Relaxed structures from a DFT study of Cr on Ga's site at the threading mixed (a+c) dislocation in GaN (P63mc)

They can include metastable forms and reference structures, such as a clean host or a free molecule. Learned potentials proposed many of the starting structures, and made any amorphous part.

The defect in the dipole's cell (CrGa335N336, charge +1, net moment 2 μB), relaxed in r2SCAN:
672
Lattice="19.2073 -19.3712 2.4399 18.9034 19.3712 -3.2153 0 0 10.3674" pbc="T T T"
N 16.95 12.001 -1.853
N 21.71 9.212 -1.775
N 23.34 11.992 -1.791
N 15.544 14.845 -1.785
N 20.174 11.981 -1.75
Ga 13.667 10.165 -1.564
N 18.774 14.759 -1.645
N 21.942 14.758 -1.629
Ga 28.038 7.447 -1.509
Ga 26.45 10.161 -1.373
N 20.648 17.536 -1.415
N 17.48 17.581 -1.404
Ga 16.892 10.114 -1.273
Ga 15.337 12.94 -1.298
Ga 24.911 7.422 -1.202
Ga 23.301 10.155 -1.178
Ga 24.943 12.913 -1.184
Ga 26.616 4.714 -1.126
Ga 18.545 7.348 -1.142
Ga 21.757 7.385 -1.086
Ga 20.118 10.127 -1.145
Ga 18.585 12.888 -1.113
Ga 21.784 12.902 -1.083
Ga 17.273 15.708 -0.952
Ga 20.333 4.612 -0.915
Ga 23.508 4.645 -0.939
Ga 20.402 15.673 -0.92
Ga 28.59 2.088 -0.788
Ga 25.455 1.912 -0.697
Ga 19.122 18.464 -0.686
Ga 35.345 0.985 -0.607
Ga 32.205 1.26 -0.587
Ga 19.139 1.822 -0.627
Ga 22.298 1.865 -0.636
Ga 30.303 -0.511 -0.467
N 32.566 4.781 -0.374
Ga 24.202 -0.887 -0.332
Ga 27.33 -0.8 -0.345
N 7.081 4.642 -0.283
Ga 12.851 0.539 -0.129
Ga 34.169 3.789 -0.104
N 10.353 4.579 -0.118
N 8.86 7.399 -0.073
Ga 26.145 -3.632 0.004
Ga 9.886 0.842 0.029
Ga 6.739 0.913 0.041
Ga 29.322 -3.504 0.125
Ga 3.577 0.921 0.059
N 10.52 10.214 0.08
N 12.117 7.332 0.209
Ga 16.785 -3.8 0.311
Ga 5.447 3.697 0.264
Ga 8.656 3.665 0.328
N 29.547 4.8 0.266
N 13.711 4.415 0.393
Ga 7.209 6.47 0.447
N 27.975 7.47 0.431
N 13.719 10.193 0.41
Ga 11.927 3.576 0.552
Ga 10.426 6.415 0.631
N 15.325 7.29 0.585
N 26.403 10.183 0.571
Ga 31.215 -6.34 0.661
N 12.199 -4.774 0.72
Ga 31.184 4.096 0.714
N 24.889 7.416 0.744
N 16.916 10.124 0.692
N 15.383 12.978 0.669
Ga 15.392 -6.589 0.827
N 26.591 4.687 0.815
N 18.564 7.331 0.822
N 20.115 10.134 0.812
N 23.277 10.166 0.772
N 18.578 12.918 0.846
N 24.895 12.946 0.765
N 10.639 -7.44 0.88
N 17.129 4.507 0.924
Ga 29.601 6.609 0.882
N 21.759 7.373 0.868
Ga 12.076 9.208 0.852
N 21.753 12.928 0.871
N 20.363 4.58 1.045
N 23.523 4.619 1.012
Ga 13.67 6.29 1.009
N 17.163 15.727 1
N 20.341 15.706 1.034
N 33.536 -1.584 1.052
Ga 28.015 9.274 1.058
Ga 13.696 12.058 1.061
N 7.55 -7.39 1.234
Ga 13.841 -4.065 1.18
N 28.653 2.008 1.162
Ga 15.274 9.174 1.186
Ga 12.272 -6.585 1.329
N 9.227 -4.667 1.264
N 16.013 1.635 1.349
N 19.169 1.779 1.333
N 22.334 1.831 1.322
N 25.5 1.87 1.262
Ga 26.499 6.532 1.313
Ga 24.878 9.248 1.34
N 19.061 18.497 1.265
N 35.381 1.063 1.353
N 32.253 1.337 1.352
Ga 28.189 3.836 1.408
Ga 16.95 6.4 1.402
Ga 18.512 9.195 1.406
Ga 16.945 11.97 1.361
Ga 23.345 11.989 1.443
Ga 10.689 -9.241 1.496
N 6.168 -4.61 1.496
Ga 33.59 -3.366 1.541
N 30.307 -0.525 1.451
Ga 20.189 6.448 1.548
Ga 23.37 6.477 1.518
Ga 21.719 9.222 1.456
Ga 20.167 11.971 1.477
Ga 15.521 14.766 1.496
N 11.204 -1.986 1.56
N 24.241 -0.926 1.623
N 27.377 -0.855 1.603
Ga 15.614 3.505 1.589
Ga 18.739 14.737 1.593
Ga 21.921 14.743 1.604
N 8.064 -1.85 1.683
N 14.764 -1.365 1.7
N 17.902 -1.06 1.718
N 21.079 -0.967 1.655
Ga 18.811 3.65 1.742
Ga 25.134 3.73 1.681
Ga 9.164 -6.505 1.777
Ga 10.831 -3.823 1.845
N 4.907 -1.833 1.764
Ga 35.214 -0.787 1.797
N 12.834 0.569 1.8
Ga 21.996 3.696 1.767
N 34.142 3.873 1.83
Ga 17.461 17.543 1.825
Ga 20.624 17.515 1.815
N 23.023 -3.712 1.932
Ga 32.113 -0.558 1.935
N 19.867 -3.752 2.012
N 26.228 -3.67 1.966
N 3.603 0.944 2.014
N 6.764 0.941 1.995
N 9.901 0.884 1.98
Ga 23.969 0.949 2.04
Ga 27.16 1.034 1.986
Ga 30.371 1.514 2.044
N 23.072 -14.724 2.125
Ga 7.774 -3.709 2.133
N 29.512 -3.552 2.082
Ga 17.671 0.827 2.101
Ga 20.806 0.908 2.073
N 19.902 -14.721 2.198
N 24.826 -11.969 2.245
N 21.616 -6.489 2.178
N 24.809 -6.459 2.153
N 16.765 -3.884 2.248
Ga 14.655 0.575 2.246
Ga 33.858 2.027 2.154
N 5.473 3.721 2.222
N 21.629 -11.981 2.268
N 23.265 -9.226 2.251
N 26.483 -9.196 2.304
N 28.05 -6.393 2.29
Ga 4.648 -3.692 2.259
Ga 29.055 -1.666 2.337
N 8.688 3.701 2.29
N 16.782 -14.658 2.394
N 18.472 -11.969 2.433
N 20.088 -9.248 2.354
N 18.468 -6.54 2.365
Ga 19.552 -1.886 2.433
Ga 22.711 -1.841 2.374
Ga 25.876 -1.788 2.364
Ga 12.881 -1.403 2.402
Ga 9.712 -1.002 2.383
N 7.232 6.489 2.407
Ga 19.619 -18.446 2.543
Ga 16.39 -2.037 2.528
Ga 3.368 -0.92 2.499
Ga 6.532 -0.929 2.453
N 11.963 3.6 2.512
N 31.06 3.746 2.526
N 16.932 -9.258 2.615
N 31.341 -6.259 2.647
N 10.464 6.434 2.597
Ga 21.48 -15.681 2.731
Ga 21.482 -4.624 2.679
Ga 24.656 -4.585 2.65
Ga 27.927 -4.49 2.748
Ga 11.568 1.701 2.711
Ga 8.392 1.819 2.724
Ga 2.062 1.854 2.745
Ga 5.223 1.853 2.715
Ga 18.341 -15.67 2.849
N 15.332 -11.938 2.753
Ga 23.229 -7.372 2.831
N 15.334 -6.561 2.766
N 29.542 6.535 2.82
N 12.115 9.203 2.824
Ga 20.062 -12.916 2.944
Ga 23.222 -12.906 2.851
Ga 21.692 -10.153 2.932
Ga 24.869 -10.125 2.9
Ga 20.082 -7.411 2.943
Ga 26.432 -7.325 2.877
Ga 18.382 -4.685 2.851
Ga 7.103 4.615 2.939
Ga 32.666 4.684 2.876
Ga 28.078 -10.112 3.022
N 13.782 -9.242 3.008
N 13.723 -3.779 2.997
N 13.733 6.302 2.987
N 27.967 9.24 2.999
N 13.715 12.075 3.037
Ga 18.548 -10.162 3.116
Ga 29.666 -7.264 3.104
Ga 10.361 4.533 3.095
Ga 8.848 7.379 3.143
Ga 16.937 -12.882 3.182
N 12.199 -11.896 3.2
Ga 16.962 -7.441 3.229
N 15.303 9.177 3.158
N 12.21 -6.528 3.269
Ga 15.313 -4.722 3.323
Ga 31.393 -4.42 3.335
N 33.193 -3.511 3.346
N 28.095 3.736 3.348
N 26.445 6.484 3.257
N 24.85 9.23 3.287
Ga 10.482 10.192 3.287
N 16.955 11.995 3.328
Ga 15.409 -10.142 3.445
N 10.632 -9.208 3.437
N 16.975 6.382 3.368
Ga 12.077 7.299 3.419
N 18.523 9.195 3.367
N 21.71 9.213 3.41
N 20.172 11.983 3.434
N 23.339 11.993 3.393
N 15.495 14.836 3.441
N 15.538 3.522 3.522
Ga 29.692 4.745 3.512
N 20.178 6.426 3.505
N 23.336 6.444 3.469
Ga 13.828 -12.798 3.596
N 25.07 3.674 3.628
Ga 13.752 4.418 3.631
Ga 13.671 10.163 3.622
N 18.739 14.767 3.551
N 21.93 14.76 3.558
Ga 13.835 -7.445 3.666
N 9.102 -6.464 3.72
N 35.137 -0.801 3.742
N 18.766 3.621 3.7
N 21.946 3.653 3.72
Ga 28.037 7.448 3.675
N 10.734 -3.738 3.78
Ga 15.292 7.289 3.796
Ga 26.449 10.161 3.811
N 20.64 17.535 3.77
N 17.466 17.569 3.779
Ga 12.262 -10.106 3.867
N 32.1 -0.573 3.863
N 27.095 0.968 3.947
Ga 16.894 10.112 3.912
Ga 15.342 12.93 3.891
Ga 12.348 -4.728 3.966
N 17.622 0.787 4.05
N 20.753 0.859 4.027
N 23.909 0.894 3.996
N 30.301 1.353 3.982
Ga 18.546 7.347 4.042
Ga 24.911 7.422 3.982
Ga 20.117 10.129 4.039
Ga 23.301 10.156 4.005
Ga 24.942 12.914 4
Ga 10.706 -7.417 4.124
N 7.703 -3.659 4.079
N 33.848 2.092 4.102
Ga 17.082 4.555 4.138
Ga 26.616 4.714 4.058
Ga 21.757 7.385 4.098
Ga 18.581 12.892 4.071
Ga 21.781 12.904 4.102
N 4.587 -3.652 4.21
N 14.618 0.549 4.179
Ga 23.509 4.644 4.244
Ga 17.178 15.7 4.224
N 22.663 -1.892 4.328
N 25.832 -1.847 4.319
N 28.987 -1.77 4.297
Ga 33.502 -1.682 4.314
N 12.826 -1.326 4.338
N 9.65 -0.95 4.342
Ga 20.334 4.611 4.269
Ga 20.378 15.672 4.263
N 19.502 -1.94 4.387
N 6.47 -0.883 4.409
Ga 28.593 2.087 4.397
N 19.643 -18.414 4.499
Ga 7.577 -7.388 4.475
Ga 9.257 -4.692 4.508
N 16.388 -2.115 4.478
N 3.308 -0.881 4.453
Ga 22.301 1.864 4.548
Ga 25.461 1.908 4.487
Ga 19.103 18.455 4.496
N 21.435 -4.665 4.63
N 24.631 -4.621 4.609
Ga 35.356 0.996 4.591
Ga 32.208 1.269 4.599
Ga 15.988 1.71 4.572
Ga 19.141 1.822 4.557
N 21.498 -15.657 4.684
Ga 6.161 -4.624 4.733
N 27.915 -4.544 4.726
Ga 30.315 -0.513 4.711
N 11.503 1.786 4.669
N 2.007 1.89 4.698
N 5.175 1.892 4.669
N 8.35 1.867 4.68
N 18.348 -15.631 4.798
N 23.231 -12.89 4.805
N 23.212 -7.388 4.785
N 26.44 -7.342 4.84
N 18.307 -4.743 4.795
Ga 11.152 -2.072 4.793
Ga 27.36 -0.816 4.835
N 32.566 4.783 4.811
N 20.055 -12.898 4.893
N 21.678 -10.151 4.883
N 24.876 -10.122 4.858
N 20.038 -7.431 4.89
Ga 8.034 -1.883 4.91
Ga 14.735 -1.284 4.938
Ga 17.881 -0.998 4.94
Ga 21.054 -0.928 4.882
Ga 24.215 -0.89 4.852
N 7.081 4.641 4.9
N 28.105 -10.111 4.986
Ga 4.88 -1.854 4.994
N 16.907 -12.859 5.123
N 18.513 -10.162 5.06
N 29.712 -7.286 5.076
Ga 12.852 0.539 5.054
Ga 34.171 3.794 5.081
N 10.354 4.578 5.066
N 8.859 7.395 5.109
N 16.895 -7.472 5.172
Ga 19.854 -3.712 5.244
Ga 22.999 -3.678 5.158
Ga 26.199 -3.633 5.176
Ga 9.887 0.842 5.213
Ga 3.58 0.922 5.244
Ga 6.74 0.913 5.225
Ga 18.12 -17.484 5.266
N 15.197 -4.814 5.26
N 31.297 -4.389 5.284
N 10.516 10.207 5.258
Ga 19.961 -14.747 5.434
Ga 23.111 -14.748 5.355
N 15.352 -10.162 5.386
Ga 21.616 -6.462 5.41
Ga 24.791 -6.433 5.38
Ga 29.466 -3.548 5.396
Ga 5.448 3.697 5.448
N 12.116 7.33 5.392
N 13.757 -12.848 5.536
Ga 21.66 -11.988 5.501
Ga 24.837 -11.977 5.471
Ga 23.27 -9.215 5.481
Ga 26.467 -9.193 5.525
Ga 28.012 -6.38 5.508
Ga 16.787 -3.8 5.494
Ga 8.656 3.665 5.511
N 29.546 4.8 5.451
Ga 16.86 -14.699 5.636
Ga 20.115 -9.238 5.591
N 13.761 -7.481 5.606
Ga 18.489 -6.511 5.606
N 13.712 4.414 5.577
Ga 7.208 6.468 5.63
N 27.975 7.47 5.614
N 13.715 10.193 5.596
Ga 18.525 -11.983 5.672
Ga 11.927 3.576 5.736
N 12.199 -10.139 5.806
Ga 10.426 6.413 5.814
N 15.325 7.29 5.77
N 26.403 10.183 5.755
Ga 16.979 -9.267 5.857
Ga 31.26 -6.299 5.875
N 12.199 -4.774 5.904
Ga 31.184 4.097 5.898
N 24.889 7.416 5.927
N 16.915 10.126 5.878
N 24.894 12.946 5.948
N 15.374 12.97 5.857
Ga 15.396 -11.972 5.994
Ga 15.393 -6.588 6.011
N 26.592 4.686 5.999
N 18.564 7.332 6.006
Ga 12.074 9.207 6.035
N 20.114 10.135 5.996
N 23.277 10.166 5.955
N 18.573 12.916 6.03
N 10.639 -7.439 6.063
N 17.129 4.507 6.108
Ga 29.6 6.609 6.066
N 21.759 7.373 6.052
N 21.751 12.928 6.055
N 20.363 4.581 6.229
N 23.523 4.619 6.196
Ga 13.67 6.29 6.192
Ga 28.015 9.274 6.242
Ga 13.685 12.064 6.244
N 17.126 15.726 6.18
N 20.328 15.705 6.217
Ga 13.839 -9.27 6.252
N 33.495 -1.68 6.262
N 28.654 2.003 6.348
Ga 12.267 -11.932 6.443
N 7.549 -7.389 6.418
N 9.226 -4.667 6.448
Ga 13.842 -4.065 6.363
N 25.5 1.868 6.446
Ga 15.272 9.176 6.368
N 19.049 18.492 6.449
Ga 12.272 -6.585 6.513
Ga 33.116 -3.561 6.456
N 35.366 1.022 6.547
N 32.248 1.317 6.538
N 16.013 1.635 6.533
N 19.169 1.78 6.516
N 22.334 1.831 6.505
Ga 26.499 6.531 6.497
Ga 24.878 9.248 6.524
Ga 16.938 11.976 6.547
N 30.3 -0.547 6.634
Ga 28.189 3.833 6.593
Ga 16.95 6.401 6.585
Ga 18.511 9.197 6.589
Ga 21.718 9.222 6.639
Ga 23.343 11.99 6.627
Ga 15.44 14.795 6.599
Ga 10.688 -9.24 6.68
N 6.163 -4.609 6.681
N 11.204 -1.986 6.743
Ga 20.189 6.449 6.731
Ga 23.37 6.477 6.702
Ga 20.163 11.972 6.66
N 21.079 -0.967 6.839
N 24.24 -0.927 6.807
N 27.375 -0.864 6.786
Ga 15.613 3.506 6.772
Ga 18.715 14.74 6.759
Ga 21.913 14.744 6.785
N 8.063 -1.85 6.866
N 4.903 -1.833 6.949
N 14.764 -1.365 6.884
N 17.902 -1.059 6.901
Ga 18.811 3.651 6.926
Ga 25.135 3.729 6.864
Ga 9.163 -6.505 6.96
Ga 10.831 -3.823 7.029
Ga 35.161 -0.855 6.972
N 12.834 0.569 6.984
Ga 21.996 3.696 6.95
N 34.142 3.861 7.013
Ga 17.444 17.537 6.998
Ga 20.616 17.514 6.995
N 23.021 -3.712 7.114
N 26.223 -3.676 7.138
Ga 32.11 -0.586 7.107
N 18.06 -17.45 7.218
N 19.866 -3.751 7.195
N 3.6 0.943 7.198
N 6.762 0.94 7.179
N 9.901 0.883 7.164
Ga 23.968 0.949 7.223
Ga 27.158 1.029 7.167
Ga 30.37 1.499 7.227
N 23.072 -14.724 7.309
N 24.806 -6.462 7.337
Ga 7.771 -3.709 7.317
Ga 17.671 0.827 7.284
Ga 20.805 0.909 7.257
Ga 33.855 2.012 7.333
N 19.905 -14.718 7.383
N 24.826 -11.97 7.429
N 23.264 -9.227 7.434
N 21.616 -6.489 7.362
N 16.766 -3.884 7.431
Ga 4.641 -3.692 7.443
N 29.497 -3.595 7.36
Ga 14.655 0.576 7.43
N 5.471 3.719 7.405
N 21.629 -11.98 7.452
N 20.088 -9.248 7.537
N 26.479 -9.203 7.486
N 18.467 -6.54 7.549
N 28.041 -6.41 7.473
Ga 25.869 -1.793 7.545
Ga 29.038 -1.669 7.526
N 8.688 3.7 7.474
N 16.785 -14.655 7.579
N 18.473 -11.968 7.617
Ga 19.551 -1.886 7.616
Ga 22.708 -1.841 7.556
Ga 12.881 -1.403 7.586
Ga 9.711 -1.003 7.567
Ga 6.53 -0.93 7.637
N 7.228 6.484 7.59
Ga 19.624 -18.444 7.729
Ga 16.39 -2.037 7.711
Ga 3.361 -0.922 7.683
N 11.963 3.599 7.695
N 31.061 3.743 7.709
N 16.932 -9.257 7.799
Ga 24.646 -4.587 7.83
N 10.462 6.432 7.781
Ga 21.482 -15.68 7.915
N 15.332 -11.937 7.937
N 15.334 -6.561 7.949
N 31.322 -6.274 7.852
Ga 21.48 -4.624 7.862
Ga 27.871 -4.516 7.942
Ga 11.568 1.7 7.895
Ga 2.056 1.85 7.929
Ga 8.391 1.818 7.907
Ga 5.221 1.851 7.899
Ga 18.344 -15.666 8.036
Ga 23.222 -12.907 8.034
Ga 23.226 -7.374 8.015
Ga 18.381 -4.685 8.034
N 29.542 6.534 8.004
N 12.111 9.2 8.008
Ga 20.062 -12.915 8.128
Ga 21.692 -10.153 8.116
Ga 24.866 -10.129 8.084
Ga 20.081 -7.411 8.127
Ga 26.424 -7.336 8.062
Ga 7.101 4.612 8.122
Ga 32.667 4.679 8.059
Ga 28.075 -10.118 8.203
N 13.782 -9.241 8.192
N 13.723 -3.779 8.18
N 13.732 6.302 8.17
N 27.967 9.24 8.183
N 13.702 12.087 8.219
Ga 18.548 -10.161 8.3
Ga 29.653 -7.281 8.296
Ga 10.361 4.531 8.279
Ga 8.843 7.371 8.327
N 15.3 9.181 8.341
Ga 16.938 -12.88 8.366
N 12.199 -11.896 8.384
Ga 16.962 -7.44 8.413
Cr 31.218 -4.392 8.419
N 33.016 -3.607 8.441
N 26.445 6.484 8.441
N 12.21 -6.528 8.452
Ga 15.313 -4.722 8.506
N 28.095 3.736 8.532
N 24.85 9.229 8.47
Ga 10.466 10.17 8.475
Ga 15.409 -10.142 8.629
N 10.632 -9.208 8.621
N 16.974 6.383 8.551
Ga 12.077 7.297 8.602
N 18.521 9.197 8.551
N 15.537 3.522 8.706
Ga 29.693 4.743 8.695
N 20.177 6.427 8.688
N 23.336 6.445 8.652
Ga 13.828 -12.797 8.78
Ga 13.835 -7.445 8.849
N 25.068 3.676 8.81
Ga 13.751 4.418 8.814
N 9.102 -6.463 8.904
N 35.107 -0.828 8.921
N 18.765 3.622 8.883
N 21.945 3.654 8.904
N 10.734 -3.738 8.964
N 32.079 -0.585 9.044
Ga 15.29 7.291 8.98
Ga 12.261 -10.106 9.051
Ga 12.348 -4.728 9.149
N 27.087 0.974 9.127
N 17.62 0.788 9.233
N 20.75 0.86 9.21
N 23.904 0.896 9.179
N 30.296 1.349 9.164
Ga 10.706 -7.417 9.308
N 7.701 -3.659 9.263
N 33.842 2.086 9.281
Ga 17.081 4.556 9.321
N 4.583 -3.652 9.394
N 14.617 0.549 9.363
N 22.653 -1.892 9.511
N 25.813 -1.846 9.5
N 28.951 -1.744 9.477
Ga 33.461 -1.729 9.455
N 12.825 -1.325 9.522
N 9.649 -0.95 9.526
N 19.498 -1.94 9.57
N 3.303 -0.882 9.636
N 6.468 -0.883 9.592
N 19.639 -18.421 9.684
Ga 7.576 -7.387 9.659
Ga 9.256 -4.692 9.691
N 16.386 -2.115 9.662
N 21.422 -4.667 9.813
N 24.597 -4.625 9.788
Ga 15.987 1.711 9.756
N 21.495 -15.661 9.868
Ga 6.158 -4.624 9.916
N 27.803 -4.556 9.902
N 11.503 1.786 9.853
N 2.003 1.888 9.881
N 5.173 1.892 9.853
N 8.349 1.868 9.864
N 18.344 -15.643 9.984
N 23.229 -12.893 9.988
N 24.871 -10.127 10.042
N 23.204 -7.392 9.969
N 26.424 -7.352 10.025
N 18.302 -4.744 9.979
Ga 11.151 -2.072 9.977
N 20.052 -12.903 10.077
N 21.675 -10.154 10.067
N 20.035 -7.433 10.074
N 30.912 -4.589 10.103
Ga 8.032 -1.883 10.093
Ga 14.733 -1.284 10.122
Ga 17.878 -0.998 10.123
Ga 21.048 -0.927 10.066
N 18.511 -10.164 10.244
N 28.093 -10.126 10.168
Ga 4.877 -1.854 10.177
N 16.906 -12.864 10.307
N 29.67 -7.331 10.265
Ga 22.98 -3.678 10.344
Ga 18.106 -17.502 10.447
N 16.893 -7.474 10.356
N 15.195 -4.814 10.443
Ga 19.847 -3.712 10.429
Ga 23.109 -14.751 10.538
Ga 19.956 -14.753 10.617
N 15.352 -10.164 10.57
Ga 21.611 -6.464 10.594
Ga 24.78 -6.435 10.562
N 13.757 -12.851 10.72
Ga 21.658 -11.991 10.685
Ga 24.834 -11.98 10.655
Ga 23.266 -9.218 10.665
Ga 26.461 -9.198 10.709
Ga 27.989 -6.381 10.691
Ga 16.858 -14.706 10.819
Ga 20.113 -9.24 10.775
N 13.76 -7.482 10.789
Ga 18.487 -6.512 10.79
Ga 18.523 -11.986 10.856
N 12.199 -10.14 10.99
Ga 16.978 -9.268 11.041
Ga 15.396 -11.974 11.178
Ga 13.839 -9.27 11.436
Ga 12.268 -11.934 11.626
N 18.052 -17.458 12.399
